Relaxed surfaces of SrTa2O6 (P-31m)

Miller indices refer to the conventional cell with roughly a = 5.3 Å, c = 5.3 Å. A slab's termination, or an adsorbate's site, needn't be the most stable one. Unless it was free, the lattice is the bulk crystal's, which may come from another functional.

A (10-11) slab (18 O, 3 Sr and 6 Ta atoms), relaxed in r2SCAN:
27
Lattice="5.3144 0 0 2.6572 7.0239 0 0 0 24.6127" pbc="T T F"
O 6.879 6.987 7.737
O 3.333 2.712 7.772
O 4.358 6.289 8.416
Ta 2.812 1.137 8.465
Sr 5.237 3.904 8.896
O 1.001 1.625 9.049
Ta 2.749 6.842 9.221
O 2.048 5.107 9.825
O 3.761 1.01 10.05
O 4.288 3.996 11.191
O 3.334 6.806 11.192
Ta 2.655 5.084 11.758
O 1.64 3.314 12.011
Sr 2.657 0.992 12.306
O 6.332 5.695 12.602
Ta 5.317 3.925 12.854
O 4.637 2.203 13.421
O 3.684 5.012 13.421
O 1.553 0.975 14.563
O 5.923 3.901 14.788
Ta 5.223 2.166 15.392
O 4.313 0.36 15.564
Sr 2.735 5.105 15.717
Ta 2.502 0.848 16.148
O 3.614 2.719 16.197
O 4.638 6.296 16.84
O 1.093 2.021 16.876

A (0001) slab (36 O, 6 Sr and 12 Ta atoms), relaxed in r2SCAN:
54
Lattice="5.3144 0 0 0 9.2048 0 0 0 31.3177" pbc="T T F"
Sr 0.099 0 8.215
O 2.167 0 9.239
O 4.273 1.738 9.25
O 1.548 2.614 9.167
O 4.76 4.602 9.178
O 1.548 6.59 9.167
O 4.273 7.467 9.25
Ta 0.016 3.1 10.244
Ta 0.016 6.105 10.244
Ta 2.636 1.564 10.43
Ta 2.636 7.641 10.43
O 3.675 2.898 11.393
O 0.704 4.602 11.358
O 3.675 6.307 11.393
O 3.253 0 11.493
O 1.005 1.784 11.481
O 1.005 7.421 11.481
Sr 0.013 0 13.024
Sr 2.643 4.602 12.989
O 4.686 4.602 14.55
O 2.031 0 14.573
O 4.296 1.756 14.562
O 1.646 2.844 14.563
O 1.646 6.361 14.563
O 4.296 7.449 14.562
Ta 0 3.068 15.646
Ta 0 6.137 15.646
Ta 2.657 1.534 15.671
Ta 2.657 7.671 15.671
O 0.626 4.602 16.744
O 3.285 0 16.768
O 1.011 1.759 16.755
O 3.675 2.847 16.756
O 3.675 6.358 16.756
O 1.011 7.446 16.755
Sr 0.014 0 18.329
Sr 2.644 4.602 18.294
O 1.653 2.818 19.837
O 4.719 4.602 19.824
O 1.653 6.386 19.837
O 4.297 1.705 19.925
O 4.297 7.5 19.925
O 1.953 0 19.96
Ta 0.022 3.039 20.888
Ta 0.022 6.166 20.888
Ta 2.641 1.502 21.073
Ta 2.641 7.703 21.073
O 3.211 0 22.14
O 3.699 2.864 22.068
O 0.49 4.602 22.078
O 3.699 6.34 22.068
O 1.11 1.988 22.151
O 1.11 7.217 22.151
Sr 2.558 4.602 23.102

A (10-12) slab (60 O, 10 Sr and 20 Ta atoms), relaxed in r2SCAN:
90
Lattice="10.6287 0 0 0 10.6245 0 0 0 27.037" pbc="T T F"
O 4.146 9.91 7.828
O 9.516 10.022 7.823
O 6.889 9.296 8.02
Sr 2.507 7.106 8.068
O 1.647 9.29 8.11
O 8.378 1.897 8.721
O 3.4 1.892 8.769
Ta 8.019 0.134 8.88
O 10.403 7.459 8.937
Ta 2.807 0.2 8.962
O 4.665 7.415 9.052
Ta 5.395 9.274 9.131
Ta 0.04 9.382 9.176
O 0.997 0.473 9.68
O 6.272 0.33 9.79
O 1.686 5.845 9.897
O 6.879 5.646 9.951
Sr 5.401 2.644 10.084
Sr 10.386 2.575 10.17
O 9.044 10.102 10.318
O 4.292 4.91 10.44
O 3.727 10.026 10.366
O 9.687 4.953 10.48
Ta 5.383 6.625 10.792
Ta 0.04 6.723 10.761
O 6.102 8.418 10.85
O 0.652 8.573 10.981
O 1.963 3.42 11.398
O 7.45 3.357 11.413
Ta 8.008 5.24 11.445
Ta 2.694 5.242 11.488
O 8.992 7.006 11.719
O 3.744 6.94 11.842
O 4.299 1.916 12.243
O 1.088 6.149 12.322
O 9.615 1.9 12.359
O 6.409 6.08 12.381
Sr 2.601 9.155 12.495
Sr 7.934 9.202 12.452
O 1.65 0.938 12.867
O 6.994 0.948 12.884
Ta 2.638 2.668 13.138
Ta 7.979 2.716 13.256
O 3.299 4.522 13.251
O 8.612 4.557 13.291
O 4.674 10.03 13.746
Ta 5.307 1.246 13.781
O 9.987 10.064 13.786
Ta 0.02 1.294 13.899
O 1.008 3.024 14.17
O 6.292 3.014 14.153
Sr 0.056 5.431 14.542
Sr 5.351 5.384 14.585
O 3.671 2.062 14.678
O 1.569 8.437 14.715
O 6.877 8.507 14.656
O 8.987 2.046 14.794
O 9.542 7.647 15.195
O 4.294 7.58 15.318
Ta 10.592 9.344 15.549
O 0.695 0.542 15.638
O 5.836 0.605 15.624
Ta 5.278 9.346 15.592
O 2.005 6.013 16.056
O 7.184 6.168 16.187
Ta 7.903 7.961 16.245
Ta 2.617 7.863 16.276
O 3.599 9.633 16.557
O 8.994 9.676 16.597
O 4.242 4.485 16.719
O 9.559 4.56 16.671
Sr 2.9 1.387 16.867
Sr 7.885 1.318 16.953
O 0.971 8.742 17.14
O 6.407 8.94 17.086
O 7.014 3.632 17.247
O 1.66 3.489 17.357
Ta 2.617 5.205 17.861
Ta 7.891 5.312 17.906
O 8.62 7.172 17.985
Ta 10.479 3.762 18.075
O 2.883 7.128 18.1
Ta 5.267 3.828 18.157
O 4.908 2.065 18.316
O 9.886 2.07 18.268
O 1.01 5.296 18.927
O 6.397 5.29 19.017
Sr 0.15 7.481 18.969
O 3.77 4.565 19.214
O 9.14 4.676 19.209

A (11-22) slab (36 O, 6 Sr and 12 Ta atoms), relaxed in r2SCAN:
54
Lattice="7.5097 0 0 0 9.2048 0 0 0 25.4495" pbc="T T F"
O 7.106 0 7.164
O 1.557 2.539 7.939
O 1.557 6.665 7.939
O 5.995 2.568 8.009
O 5.995 6.637 8.009
Ta 0.115 1.529 8.293
Ta 0.115 7.676 8.293
Sr 3.361 0 8.433
O 1.097 0 9.142
O 4.32 4.602 9.535
Sr 1.824 4.602 9.672
Ta 5.546 3.07 9.828
Ta 5.546 6.134 9.828
O 4.108 1.716 9.889
O 4.108 7.489 9.889
O 6.802 4.602 10.017
O 7.113 1.864 10.139
O 7.113 7.341 10.139
O 2.631 0 11.52
O 2.259 2.818 11.691
O 2.259 6.387 11.691
Sr 0.128 0 11.75
O 5.22 2.904 11.813
O 5.22 6.3 11.813
Ta 3.83 1.535 11.899
Ta 3.83 7.669 11.899
O 5.057 0 12.177
O 0.548 4.602 13.272
O 0.385 1.698 13.637
Ta 1.775 3.067 13.55
Ta 1.775 6.138 13.55
O 0.385 7.507 13.637
Sr 5.477 4.602 13.699
O 3.346 1.785 13.758
O 3.346 7.42 13.758
O 2.975 4.602 13.929
O 6.002 2.738 15.311
O 6.002 6.466 15.311
O 6.313 0 15.432
Ta 0.059 1.532 15.621
O 1.497 2.886 15.561
O 1.497 6.318 15.561
Ta 0.059 7.673 15.621
Sr 3.781 0 15.777
O 1.285 0 15.915
O 4.508 4.602 16.307
Sr 2.244 4.602 17.016
Ta 5.49 3.073 17.156
Ta 5.49 6.131 17.156
O 7.12 2.034 17.44
O 7.12 7.17 17.44
O 4.048 2.063 17.51
O 4.048 7.142 17.51
O 6.009 4.602 18.285
